Relaxed point defects in Ba3Sr6Mg6Cu6P8As4 (C2/m)

Each is one defect in a periodic cell, named by the atoms that it adds and removes. Nearby atoms may have rearranged, and its site needn't be the most stable one. Unless it was free, the lattice is the bulk crystal's, which may come from another functional.

P in place of one Ba atom (As12Ba8Cu18Mg18P25Sr18, charge +1), relaxed in r2SCAN:
99
Lattice="0 -12.759 0 -11.0502 -6.3795 -0.0002 -0.0003 0 -16.1743" pbc="T T T"
Mg -9.804 -17.052 -15.222
Mg -6.113 -14.854 -15.219
Mg -9.849 -12.751 -15.229
Mg -2.49 -12.762 -15.246
Mg -6.11 -10.677 -15.225
Mg -9.805 -8.469 -15.215
Mg -2.438 -8.482 -15.228
Mg -6.181 -6.396 -15.215
Mg -2.432 -4.292 -15.222
P -4.895 -12.765 -14.455
P -1.221 -6.385 -14.468
As -8.589 -14.888 -14.42
As -8.586 -10.625 -14.41
As -1.23 -10.645 -14.431
As -4.913 -8.52 -14.408
P -8.596 -6.385 -14.433
As -4.911 -4.265 -14.397
As -1.232 -2.124 -14.412
Sr -3.702 -14.881 -12.467
Sr -7.346 -12.77 -12.47
Sr -3.659 -10.664 -12.457
Sr -7.377 -8.491 -12.458
Sr 0 -8.471 -12.498
Sr -3.642 -6.397 -12.485
Sr -7.39 -4.27 -12.472
Sr -0.014 -4.292 -12.472
Sr 0 -12.736 -12.446
P -9.807 -17.036 -10.457
P -9.812 -12.77 -10.497
P -2.488 -8.516 -10.533
Cu -8.663 -14.873 -10.425
P -6.169 -14.921 -10.398
Cu -4.903 -12.743 -10.375
Cu -8.589 -10.634 -10.425
Cu -1.08 -10.381 -10.376
Cu -4.886 -8.501 -10.433
Cu -8.598 -6.363 -10.395
P -6.142 -6.409 -10.367
Cu -1.173 -6.442 -10.41
Cu -4.917 -4.273 -10.412
P -2.455 -4.302 -10.384
Cu -1.219 -2.116 -10.382
P -2.489 -12.821 -10.348
P -6.135 -10.673 -10.34
P -9.853 -8.533 -10.348
Ba -3.744 -2.204 -8.184
Ba -7.449 -16.967 -8.122
Ba -7.468 -12.847 -8.122
Ba -0.027 -12.632 -8.103
Ba -11.045 -10.773 -8.136
Ba -3.553 -10.573 -8.112
Ba -7.365 -8.512 -8.116
Ba -3.569 -6.457 -8.143
P -0.689 -8.041 -6.982
P -0.916 -10.082 -6.012
Cu -9.938 -13.057 -5.879
Cu -9.678 -16.977 -5.753
Cu -2.71 -13.213 -5.818
P -4.929 -12.743 -5.827
P -8.605 -10.653 -5.82
Cu -6.155 -10.662 -5.796
Cu -9.831 -8.547 -5.806
P -4.947 -8.488 -5.776
Cu -2.626 -8.402 -5.77
P -8.595 -6.37 -5.812
Cu -6.143 -6.371 -5.799
P -4.903 -4.254 -5.794
Cu -2.509 -4.228 -5.788
P -1.2 -2.16 -5.813
P -8.455 -14.914 -5.673
Cu -6.105 -14.906 -5.736
P -1.285 -6.278 -5.563
Sr -7.416 -12.763 -3.704
Sr -0.017 -12.745 -3.738
Sr -3.67 -10.661 -3.733
Sr -10.988 -10.647 -3.662
Sr -7.365 -8.491 -3.713
Sr -7.337 -4.282 -3.67
Sr -10.99 -14.823 -3.612
Sr -3.777 -6.367 -3.622
Sr -3.706 -2.168 -3.617
As -9.823 -17.022 -1.765
P -2.458 -12.761 -1.772
As -6.127 -10.639 -1.788
As -9.821 -8.487 -1.773
As -2.457 -8.516 -1.778
As -2.45 -4.262 -1.755
As -6.138 -14.89 -1.743
P -9.811 -12.743 -1.701
P -6.156 -6.39 -1.701
Mg -8.608 -14.854 -0.923
Mg -4.873 -12.76 -0.938
Mg -1.249 -10.677 -0.946
Mg -8.595 -10.649 -0.929
Mg -4.934 -8.487 -0.931
Mg -8.563 -6.378 -0.909
Mg -1.187 -6.387 -0.924
Mg -4.938 -4.297 -0.906
Mg -1.244 -2.088 -0.943
